Relaxed surfaces of TiPtPb (F-43m)

Miller indices refer to the conventional cell with roughly a = 6.3 Å. A slab's termination, or an adsorbate's site, needn't be the most stable one. Unless it was free, the lattice is the bulk crystal's, which may come from another functional.

A (100) slab (10 Pb, 10 Pt and 10 Ti atoms), relaxed in r2SCAN:
30
Lattice="6.2931 0 0 0 6.2931 0 0 0 30.4328" pbc="T T F"
Pt 1.573 4.72 7.629
Pb 3.484 0.338 8.566
Pb 5.955 2.808 8.566
Ti 2.865 3.428 9.226
Ti 0.281 6.012 9.226
Pt 1.573 1.573 10.475
Pt 4.72 4.72 10.475
Ti 0.018 3.164 11.986
Ti 3.129 6.276 11.986
Pb 6.275 0.017 12.119
Pb 3.164 3.129 12.119
Pt 1.573 4.72 13.63
Pt 4.72 1.573 13.658
Pb 3.138 0 15.216
Ti 6.291 0 15.216
Pb 0.009 3.147 15.216
Ti 3.149 3.147 15.216
Pt 1.573 1.573 16.802
Pt 4.72 4.72 16.775
Pb 3.164 3.164 18.314
Pb 6.275 6.276 18.314
Ti 3.129 0.018 18.447
Ti 0.018 3.129 18.447
Pt 4.72 1.573 19.958
Pt 1.573 4.72 19.958
Ti 0.281 0.281 21.207
Ti 2.865 2.866 21.207
Pb 5.955 3.485 21.867
Pb 3.484 5.955 21.867
Pt 1.573 1.573 22.803

A (100) slab (5 Pb, 5 Pt and 5 Ti atoms), relaxed in r2SCAN with the first 6 atoms held:
15
Lattice="4.4499 0 0 0 4.4499 0 0 0 28.8595" pbc="T T F"
Ti 0 0 12.07
Pb 2.225 2.225 12.07
Pt 0 2.225 13.643
Pb 0 0 15.216
Ti 2.225 2.225 15.216
Pt 2.225 0 16.79
Pt 0 2.225 7.533
Pb 0 0 8.899
Ti 2.225 2.225 8.933
Pt 2.225 0 10.51
Pb 2.225 2.225 18.33
Ti 0 0 18.39
Pt 0 2.225 19.919
Ti 2.225 2.225 21.319
Pb 0 0 21.754

A (110) slab (7 Pb, 7 Pt and 7 Ti atoms), relaxed in r2SCAN:
21
Lattice="4.4499 0 0 0 6.2931 0 0 0 28.0497" pbc="T T F"
Pb 0 3.418 6.933
Pt 2.225 1.616 7.525
Ti 0 0.148 7.584
Ti 2.225 3.083 9.514
Pt 0 4.664 9.526
Pb 2.225 6.196 9.644
Pt 2.225 1.515 11.827
Pb 0 3.102 11.771
Ti 0 6.251 11.82
Ti 2.225 3.085 14.025
Pt 0 4.658 14.025
Pb 2.225 6.217 14.025
Pt 2.225 1.515 16.223
Ti 0 6.251 16.229
Pb 0 3.102 16.279
Pb 2.225 6.196 18.406
Ti 2.225 3.083 18.536
Pt 0 4.664 18.523
Ti 0 0.148 20.466
Pt 2.225 1.616 20.525
Pb 0 3.418 21.116

A (111) slab (4 Pb, 4 Pt and 4 Ti atoms), relaxed in r2SCAN with the first 6 atoms held:
12
Lattice="4.4499 0 0 -2.225 3.8537 0 0 0 27.4167" pbc="T T F"
Pb 2.225 1.285 10.983
Pt 0 0 11.892
Ti 0 2.569 12.8
Pb 0 0 14.617
Pt 0 2.569 15.525
Ti 2.225 1.285 16.433
Pb 0 2.569 7.43
Pt 2.225 1.285 8.289
Ti 0 0 9.089
Pb 0 2.569 18.262
Pt 2.225 1.285 19.259
Ti 0 0 19.828

A (311) slab (8 Pb, 8 Pt and 8 Ti atoms), relaxed in r2SCAN with the first 10 atoms held:
24
Lattice="4.4499 0 0 -2.225 7.3793 0 0 0 29.4052" pbc="T T F"
Pb 2.225 6.038 11.619
Ti 2.225 0.671 12.568
Pt 0 5.367 13.042
Pb 0 2.683 13.517
Ti 2.225 4.696 14.465
Pt 2.225 2.013 14.94
Pb 0 6.708 15.414
Ti 0 1.342 16.363
Pt 2.225 6.038 16.837
Pb 2.225 3.354 17.312
Pt 2.225 0.394 7.551
Pb 0 5.081 7.623
Ti 2.225 7.253 8.793
Pt 2.225 4.745 9.279
Pb 2.225 2.057 9.668
Ti 0 3.999 10.619
Pt 0 1.333 11.15
Ti 0 5.358 18.128
Pt 0 2.739 18.774
Pb 0.001 0.003 19.395
Ti 2.226 1.888 20.107
Ti 2.226 4.507 20.154
Pt 0.001 6.007 20.437
Pb 0.001 3.339 21.63
